Relaxed structures: C2221 Y3TaO7(100) on P21/m HfSe3(001)

1 cell of Y3TaO7(100) on 4 of HfSe3(001), with [001] along [010]; the film is strained by +2.7% and +0.3% in the plane and −1.1% along its normal. The learned potential PET-MAD placed the film on the substrate, for up to three pairs of terminations. DFT then relaxed up to 6 Å on each side of the interface, with the rest of the substrate held and the rest of the film rigid, and the same atoms of each slab alone.

The interface (24 Hf, 70 O, 72 Se, 10 Ta and 30 Y atoms), relaxed in r2SCAN+rVV10:
206
Lattice="7.4461 0 0 0 10.7531 0 0 0 60.48" pbc="T T F"
Se 0.932 5.163 7.146
Se 4.656 5.163 7.146
Se 0.932 10.54 7.146
Se 4.656 10.54 7.146
Se 0.925 2.143 7.167
Se 4.648 2.143 7.167
Se 0.925 7.519 7.167
Se 4.648 7.519 7.167
Hf 2.79 0.96 8.767
Hf 6.513 0.96 8.767
Hf 2.79 6.336 8.767
Hf 6.513 6.336 8.767
Se 2.792 3.65 9.757
Se 6.516 3.65 9.757
Se 2.792 9.026 9.757
Se 6.516 9.026 9.757
Se 0.93 0.956 10.737
Se 4.653 0.956 10.737
Se 0.93 6.333 10.737
Se 4.653 6.333 10.737
Hf 0.931 3.645 11.724
Hf 4.654 3.645 11.724
Hf 0.931 9.022 11.724
Hf 4.654 9.022 11.724
Se 2.792 2.452 13.322
Se 6.515 2.452 13.322
Se 2.792 7.828 13.322
Se 6.515 7.828 13.322
Se 2.792 4.816 13.354
Se 6.515 4.816 13.354
Se 2.792 10.193 13.354
Se 6.515 10.193 13.354
Se 0.931 1.014 16.565
Se 4.654 1.014 16.565
Se 0.931 3.378 16.597
Se 4.654 3.378 16.597
Se 0.931 6.39 16.565
Se 4.654 6.39 16.565
Se 0.931 8.754 16.597
Se 4.654 8.754 16.597
Hf 2.792 2.184 18.194
Hf 6.515 2.184 18.194
Hf 2.792 7.561 18.194
Hf 6.515 7.561 18.194
Se 2.792 4.875 19.173
Se 6.515 4.875 19.173
Se 2.792 10.252 19.173
Se 6.515 10.252 19.173
Se 0.931 2.185 20.161
Se 4.654 2.185 20.161
Se 0.931 7.561 20.161
Se 4.654 7.561 20.161
Hf 0.931 4.876 21.14
Hf 4.654 4.876 21.14
Hf 0.931 10.253 21.14
Hf 4.654 10.253 21.14
Se 2.792 3.683 22.737
Se 6.515 3.683 22.737
Se 2.792 9.059 22.737
Se 6.515 9.059 22.737
Se 2.792 0.67 22.769
Se 6.515 0.67 22.769
Se 2.792 6.047 22.769
Se 6.515 6.047 22.769
Se 0.931 2.244 25.98
Se 4.654 2.244 25.98
Se 0.931 4.609 26.012
Se 4.654 4.609 26.012
Se 0.931 7.621 25.98
Se 4.654 7.621 25.98
Se 0.931 9.985 26.012
Se 4.654 9.985 26.012
Hf 2.792 3.415 27.61
Hf 6.515 3.415 27.61
Hf 2.792 8.792 27.61
Hf 6.515 8.792 27.61
Se 2.789 0.72 28.586
Se 6.523 0.718 28.581
Se 2.792 6.111 28.598
Se 6.518 6.104 28.599
Se 0.93 3.409 29.577
Se 4.657 3.409 29.571
Se 0.931 8.79 29.586
Se 4.655 8.78 29.582
Hf 4.665 0.675 30.533
Hf 0.925 0.7 30.553
Hf 0.933 6.127 30.577
Hf 4.654 6.121 30.575
Se 2.828 1.895 32.089
Se 6.483 1.909 32.117
Se 2.796 4.912 32.13
Se 6.527 4.934 32.17
Se 6.51 7.288 32.21
Se 2.785 10.288 32.194
Se 6.537 10.305 32.228
Se 2.788 7.263 32.254
O 0.921 1.749 34.722
Y 2.681 3.001 34.906
Y 6.748 3.314 34.965
O 4.541 4.352 35.084
O 1.192 4.457 35.112
O 0.208 7.107 35.388
O 6.195 2.021 36.463
Ta 0.879 5.892 36.48
O 2.852 6.227 36.477
O 2.817 9.869 36.544
Y 1.005 0.415 36.576
O 2.974 1.91 36.669
O 6.548 4.894 36.658
Ta 4.639 5.509 36.693
O 6.628 10.027 36.842
Y 4.705 0.332 36.998
O 5.065 7.178 37.479
Y 2.903 8.24 38.038
O 1.135 4.326 38.138
O 0.868 7.022 38.102
O 4.424 4.428 38.175
Y 6.572 3.167 38.361
Y 6.64 8.543 38.431
Y 2.718 2.837 38.652
O 0.702 1.55 38.764
O 4.476 9.696 38.808
O 4.923 1.625 38.869
O 1.338 9.63 38.966
Y 1.012 5.691 40.029
O 2.898 7.057 40.186
O 6.485 7.164 40.196
Ta 0.978 0.219 40.271
Ta 4.686 0.258 40.321
O 2.818 1.008 40.288
O 2.819 4.189 40.331
O 6.572 4.275 40.305
O 6.559 10.336 40.27
Y 4.691 5.631 40.459
O 4.998 1.608 41.657
O 4.387 9.659 41.657
O 0.774 1.567 41.792
O 1.162 9.701 41.788
Y 2.88 2.784 42.008
Y 6.502 8.482 42.006
Y 6.604 3.108 42.25
Y 2.779 8.16 42.245
O 4.496 4.323 42.465
O 4.882 6.942 42.462
O 1.275 4.286 42.596
O 0.666 6.985 42.595
Y 0.968 0.257 43.796
O 2.83 1.628 43.967
O 6.553 1.735 43.969
O 6.553 4.905 43.966
Ta 0.969 5.635 43.959
Ta 4.692 5.634 43.98
O 2.83 6.364 43.972
O 2.829 9.53 43.969
O 6.553 9.636 43.97
Y 4.691 0.254 44.143
O 4.387 4.282 45.341
O 4.998 6.984 45.34
O 1.162 4.324 45.472
O 0.774 6.943 45.476
Y 6.502 3.106 45.69
Y 2.88 8.161 45.692
Y 2.779 2.783 45.929
Y 6.604 8.485 45.933
O 4.882 1.566 46.146
O 4.496 9.7 46.149
O 0.666 1.608 46.279
O 1.275 9.662 46.28
Y 0.968 5.634 47.48
Ta 0.969 0.259 47.643
Ta 4.692 0.258 47.664
O 2.83 0.988 47.656
O 2.829 4.154 47.653
O 6.553 4.259 47.654
O 2.83 7.005 47.651
O 6.553 7.112 47.653
O 6.553 10.281 47.65
Y 4.659 5.68 47.839
O 4.33 9.632 48.949
O 0.747 1.609 49.101
O 1.183 9.681 49.132
O 4.96 1.543 49.187
Y 2.956 2.821 49.319
Y 6.437 8.493 49.504
Y 6.541 3.163 49.589
O 4.743 6.981 49.749
O 4.546 4.309 49.807
O 1.259 4.372 49.81
Y 2.784 8.249 49.876
O 0.623 7.096 50.342
Y 0.963 0.308 50.951
O 6.484 10.003 51.072
O 2.707 1.918 51.336
O 6.581 4.849 51.286
Ta 1.048 5.486 51.256
Y 4.691 0.41 51.425
Ta 4.796 5.868 51.391
O 2.867 9.867 51.376
O 6.851 1.979 51.496
O 2.819 6.223 51.474
O 5.562 7.17 52.287
O 4.502 4.497 52.839
O 1.12 4.325 52.902
Y 6.375 3.316 52.981
Y 3.024 3.03 53.072
O 4.756 1.787 53.332

The strained slab of C2221 Y3TaO7(100) alone (70 O, 10 Ta and 30 Y atoms), relaxed in r2SCAN+rVV10:
110
Lattice="7.4461 0 0 0 10.7531 0 0 0 32" pbc="T T F"
O 0.891 1.797 6.649
Y 2.59 3.059 6.917
Y 6.686 3.291 7
O 4.543 4.279 7.048
O 1.075 4.531 7.096
O 7.372 7.181 8.133
O 2.81 6.101 8.416
O 6.245 1.955 8.49
Y 0.961 0.425 8.574
O 2.93 1.937 8.64
O 2.784 9.867 8.624
O 6.493 4.769 8.729
Ta 4.601 5.43 8.713
Ta 0.877 5.747 8.699
O 6.614 10.007 8.872
Y 4.691 0.289 9.038
O 4.935 7.061 9.604
O 1.104 4.271 10.128
Y 2.919 8.235 10.144
O 4.364 4.344 10.172
Y 6.742 8.301 10.216
O 1.073 6.864 10.342
Y 6.54 3.097 10.411
Y 2.716 2.759 10.687
O 0.71 1.514 10.763
O 4.491 9.678 10.846
O 4.872 1.61 10.872
O 1.298 9.569 11.009
Y 1.025 5.668 12.218
O 6.49 7.155 12.193
Ta 0.97 0.181 12.299
O 2.81 0.99 12.319
O 2.804 4.156 12.342
O 6.574 4.248 12.333
O 2.933 7.03 12.311
Ta 4.687 0.227 12.356
O 6.555 10.409 12.361
Y 4.694 5.615 12.487
O 5.001 1.592 13.684
O 4.39 9.643 13.685
O 0.777 1.551 13.82
O 1.165 9.685 13.816
Y 2.883 2.768 14.036
Y 6.505 8.466 14.034
Y 6.607 3.093 14.277
Y 2.782 8.144 14.273
O 4.499 4.308 14.493
O 4.885 6.926 14.49
O 1.278 4.27 14.624
O 0.669 6.969 14.623
Y 0.971 0.242 15.824
O 2.833 1.613 15.995
O 6.556 1.719 15.997
O 6.556 4.889 15.994
Ta 0.972 5.619 15.987
Ta 4.695 5.618 16.008
O 2.833 6.348 16
O 2.832 9.514 15.997
O 6.556 9.62 15.998
Y 4.694 0.238 16.171
O 4.39 4.266 17.369
O 5.001 6.969 17.368
O 1.165 4.308 17.5
O 0.777 6.928 17.504
Y 6.505 3.09 17.718
Y 2.883 8.145 17.72
Y 2.782 2.767 17.957
Y 6.607 8.469 17.961
O 4.885 1.55 18.174
O 4.499 9.684 18.177
O 0.669 1.593 18.307
O 1.278 9.646 18.308
Y 0.971 5.618 19.507
Ta 0.972 0.243 19.671
Ta 4.695 0.242 19.692
O 2.833 0.972 19.684
O 2.832 4.138 19.681
O 6.556 4.244 19.682
O 2.833 6.989 19.679
O 6.556 7.096 19.681
O 6.556 10.266 19.678
Y 4.662 5.664 19.867
O 4.333 9.617 20.977
O 0.75 1.593 21.129
O 4.963 1.527 21.214
O 1.186 9.665 21.16
Y 2.959 2.805 21.346
Y 6.44 8.477 21.532
Y 6.544 3.147 21.617
O 4.549 4.293 21.835
O 1.262 4.356 21.838
O 4.746 6.966 21.777
Y 2.787 8.234 21.904
O 0.626 7.08 22.37
Y 0.966 0.292 22.979
O 6.488 9.987 23.1
O 6.584 4.833 23.314
Ta 1.051 5.47 23.284
O 2.71 1.902 23.363
Ta 4.799 5.852 23.419
O 2.87 9.851 23.404
Y 4.694 0.394 23.453
O 6.854 1.963 23.524
O 2.822 6.207 23.501
O 5.565 7.154 24.315
O 1.123 4.31 24.93
O 4.505 4.481 24.867
Y 6.378 3.3 25.009
Y 3.027 3.014 25.1
O 4.759 1.771 25.36

The interface (24 Hf, 70 O, 72 Se, 10 Ta and 30 Y atoms), relaxed in r2SCAN+rVV10:
206
Lattice="7.4461 0 0 0 10.7531 0 0 0 60.48" pbc="T T F"
Se 0.925 2.143 7.416
Se 4.648 2.143 7.416
Se 0.932 5.163 7.395
Se 4.656 5.163 7.395
Se 0.925 7.519 7.416
Se 4.648 7.519 7.416
Se 0.932 10.54 7.395
Se 4.656 10.54 7.395
Hf 2.79 0.96 9.016
Hf 6.513 0.96 9.016
Hf 2.79 6.336 9.016
Hf 6.513 6.336 9.016
Se 2.792 3.65 10.006
Se 6.516 3.65 10.006
Se 2.792 9.026 10.006
Se 6.516 9.026 10.006
Se 0.93 0.956 10.986
Se 4.653 0.956 10.986
Se 0.93 6.333 10.986
Se 4.653 6.333 10.986
Hf 0.931 3.645 11.973
Hf 4.654 3.645 11.973
Hf 0.931 9.022 11.973
Hf 4.654 9.022 11.973
Se 2.792 2.452 13.571
Se 6.515 2.452 13.571
Se 2.792 4.816 13.603
Se 6.515 4.816 13.603
Se 2.792 7.828 13.571
Se 6.515 7.828 13.571
Se 2.792 10.193 13.603
Se 6.515 10.193 13.603
Se 0.931 1.014 16.814
Se 4.654 1.014 16.814
Se 0.931 3.378 16.846
Se 4.654 3.378 16.846
Se 0.931 6.39 16.814
Se 4.654 6.39 16.814
Se 0.931 8.754 16.846
Se 4.654 8.754 16.846
Hf 2.792 2.184 18.443
Hf 6.515 2.184 18.443
Hf 2.792 7.561 18.443
Hf 6.515 7.561 18.443
Se 2.792 4.875 19.422
Se 6.515 4.875 19.422
Se 2.792 10.252 19.422
Se 6.515 10.252 19.422
Se 0.931 2.185 20.41
Se 4.654 2.185 20.41
Se 0.931 7.561 20.41
Se 4.654 7.561 20.41
Hf 0.931 4.876 21.389
Hf 4.654 4.876 21.389
Hf 0.931 10.253 21.389
Hf 4.654 10.253 21.389
Se 2.792 0.67 23.018
Se 6.515 0.67 23.018
Se 2.792 3.683 22.986
Se 6.515 3.683 22.986
Se 2.792 6.047 23.018
Se 6.515 6.047 23.018
Se 2.792 9.059 22.986
Se 6.515 9.059 22.986
Se 0.931 2.244 26.229
Se 4.654 2.244 26.229
Se 0.931 7.621 26.229
Se 4.654 7.621 26.229
Se 0.931 4.609 26.261
Se 4.654 4.609 26.261
Se 0.931 9.985 26.261
Se 4.654 9.985 26.261
Hf 2.792 3.415 27.859
Hf 6.515 3.415 27.859
Hf 2.792 8.792 27.859
Hf 6.515 8.792 27.859
Se 2.788 0.729 28.819
Se 2.791 6.108 28.842
Se 6.513 0.725 28.85
Se 6.515 6.094 28.863
Se 0.937 3.416 29.831
Se 4.644 3.417 29.83
Se 0.942 8.786 29.826
Se 4.64 8.787 29.824
Hf 0.971 0.717 30.805
Hf 4.605 0.722 30.802
Hf 0.956 6.093 30.824
Hf 4.627 6.101 30.826
Se 6.526 1.979 32.319
Se 6.537 7.358 32.307
Se 2.774 4.892 32.435
Se 2.786 10.272 32.424
Se 6.489 10.299 32.373
Se 2.792 1.864 32.498
Se 2.803 7.252 32.502
Se 6.486 4.965 32.554
O 4.801 8.667 34.829
Y 6.518 0.861 35.148
O 0.998 10.613 35.232
Y 5.811 6.891 35.416
O 0.2 7.867 35.532
O 4.397 0.48 35.572
O 6.612 2.438 36.488
O 2.839 5.336 36.507
Ta 4.463 9.584 36.461
Ta 0.823 9.31 36.586
O 6.401 5.209 36.701
O 2.701 8.83 36.738
O 6.409 10.103 36.769
O 2.656 2.665 36.969
Y 0.947 3.948 37.021
Y 4.476 3.889 37.053
O 5.04 7.694 37.335
Y 2.791 6.859 38.105
O 0.715 7.983 38.219
O 1.009 10.626 38.196
O 4.397 10.462 38.339
Y 6.417 1.022 38.457
Y 2.743 1.242 38.578
Y 6.513 6.504 38.619
O 4.847 2.622 38.898
O 1.173 5.277 38.881
O 4.339 5.29 38.862
O 0.491 2.665 38.991
Y 0.894 9.308 40.125
O 2.786 7.935 40.265
O 6.323 7.864 40.286
O 2.648 0.075 40.419
O 2.716 3.291 40.356
Ta 0.863 3.984 40.373
Ta 4.573 4.012 40.386
O 6.447 4.733 40.351
O 6.498 10.733 40.405
Y 4.57 9.391 40.528
O 4.877 2.66 41.726
O 4.265 5.362 41.726
O 0.653 2.701 41.861
O 1.04 5.321 41.858
Y 2.759 1.484 42.077
Y 6.381 6.539 42.075
Y 6.483 1.16 42.319
Y 2.658 6.861 42.314
O 4.761 8.079 42.531
O 4.375 10.698 42.534
O 0.544 8.036 42.664
O 1.154 10.736 42.665
Y 0.846 4.011 43.865
O 6.432 2.533 44.038
O 2.709 2.64 44.036
O 6.432 5.385 44.039
O 2.708 5.491 44.038
O 2.709 8.657 44.041
Ta 0.848 9.386 44.028
Ta 4.571 9.387 44.049
O 6.432 10.117 44.035
Y 4.57 4.014 44.212
O 4.877 8.037 45.41
O 4.265 10.739 45.41
O 0.653 8.078 45.545
O 1.04 10.697 45.541
Y 6.381 1.163 45.759
Y 2.759 6.861 45.761
Y 2.658 1.485 45.998
Y 6.483 6.536 46.003
O 4.761 2.703 46.215
O 4.375 5.321 46.218
O 0.544 2.66 46.348
O 1.154 5.359 46.349
Y 0.846 9.387 47.549
O 6.432 0.009 47.723
O 2.708 0.115 47.722
O 2.709 3.281 47.725
Ta 0.848 4.01 47.712
Ta 4.571 4.011 47.733
O 6.432 4.74 47.719
O 6.432 7.91 47.722
O 2.709 8.016 47.72
Y 4.608 9.414 47.938
O 4.217 5.302 49.147
O 0.606 2.696 49.218
O 4.873 2.696 49.157
O 1.122 5.318 49.218
Y 2.71 1.372 49.456
Y 6.466 6.671 49.508
Y 2.673 6.941 49.654
Y 6.481 1.074 49.914
O 0.668 8.079 49.907
O 4.747 8.058 49.899
O 4.393 10.701 49.917
O 1.108 0.028 50.099
Y 4.692 4 51.048
Y 0.711 4.011 51.052
O 6.4 5.295 51.186
O 2.719 8.626 51.329
O 6.436 9.877 51.339
O 2.702 2.648 51.476
O 6.424 2.627 51.498
Ta 0.813 9.302 51.515
Ta 4.616 9.309 51.511
O 2.737 5.518 51.697
O 4.151 10.751 52.691
O 0.737 7.917 52.81
O 4.701 7.995 52.848
O 1.214 10.639 52.867
Y 2.719 7.154 52.979
Y 2.646 1.268 53.075

The strained slab of C2221 Y3TaO7(100) alone (70 O, 10 Ta and 30 Y atoms), relaxed in r2SCAN+rVV10:
110
Lattice="7.4461 0 0 0 10.7531 0 0 0 32" pbc="T T F"
O 4.943 8.962 7.014
Y 6.216 0.564 7.141
O 0.687 10.389 7.143
Y 5.297 6.856 7.609
O 7.344 7.694 7.897
O 4.133 0.603 8.006
O 3.52 5.71 8.23
O 6.481 2.284 8.404
Ta 0.653 9.218 8.634
O 2.569 8.742 8.662
Ta 4.278 9.614 8.692
O 6.32 5.181 8.756
O 6.295 10.102 8.938
O 2.507 2.888 9.026
Y 4.443 3.876 9.035
Y 0.584 3.741 9.085
O 4.877 7.784 9.57
Y 2.774 6.845 10.16
O 0.988 10.637 10.17
O 0.741 8.002 10.369
Y 6.342 0.978 10.502
O 4.312 10.427 10.515
Y 2.678 1.292 10.558
Y 6.538 6.556 10.613
O 1.131 5.216 10.829
O 4.794 2.6 10.909
O 4.219 5.241 10.888
O 0.375 2.631 11.03
Y 0.878 9.343 12.182
O 6.405 4.737 12.34
O 6.274 7.843 12.32
O 2.766 7.923 12.298
O 2.566 0.126 12.416
O 2.66 3.277 12.363
Ta 0.83 3.983 12.399
Ta 4.536 4.002 12.394
O 6.468 10.712 12.441
Y 4.524 9.375 12.549
O 4.831 2.645 13.746
O 4.22 5.347 13.746
O 0.607 2.686 13.881
O 0.994 5.305 13.878
Y 2.713 1.468 14.097
Y 6.335 6.524 14.096
Y 6.437 1.144 14.339
Y 2.612 6.846 14.335
O 4.715 8.063 14.552
O 4.329 10.682 14.555
O 0.498 8.021 14.684
O 1.108 10.72 14.685
Y 0.8 3.995 15.885
Ta 0.802 9.37 16.049
O 6.386 2.517 16.058
O 2.663 2.624 16.056
O 6.386 5.37 16.059
O 2.662 5.476 16.058
O 2.663 8.642 16.062
Ta 4.525 9.372 16.07
O 6.386 10.101 16.056
Y 4.524 3.998 16.232
O 4.831 8.021 17.43
O 4.22 10.723 17.43
O 0.607 8.062 17.565
O 0.994 10.681 17.562
Y 6.335 1.147 17.779
Y 2.713 6.845 17.781
Y 2.612 1.469 18.018
Y 6.437 6.521 18.023
O 4.715 2.687 18.235
O 4.329 5.306 18.239
O 0.498 2.644 18.368
O 1.108 5.343 18.369
Y 0.8 9.372 19.569
O 2.662 0.099 19.742
O 2.663 3.265 19.746
Ta 0.802 3.994 19.733
O 6.386 4.724 19.74
O 6.386 7.894 19.742
O 2.663 8.001 19.74
O 6.386 10.746 19.743
Ta 4.525 3.995 19.753
Y 4.562 9.399 19.958
O 0.56 2.68 21.238
O 4.827 2.681 21.178
O 1.076 5.302 21.238
O 4.171 5.287 21.168
Y 2.664 1.357 21.476
Y 6.421 6.655 21.529
Y 2.627 6.925 21.675
Y 6.435 1.059 21.935
O 4.701 8.043 21.919
O 0.622 8.064 21.927
O 4.347 10.685 21.938
O 1.062 0.012 22.119
Y 0.665 3.995 23.072
Y 4.647 3.984 23.068
O 6.354 5.279 23.207
O 2.673 8.61 23.349
O 6.39 9.861 23.36
O 2.656 2.632 23.497
O 6.378 2.611 23.518
Ta 0.767 9.286 23.535
Ta 4.57 9.294 23.532
O 2.691 5.503 23.718
O 4.105 10.735 24.712
O 0.691 7.901 24.831
O 4.655 7.979 24.869
O 1.168 10.623 24.887
Y 2.673 7.139 24.999
Y 2.6 1.253 25.096
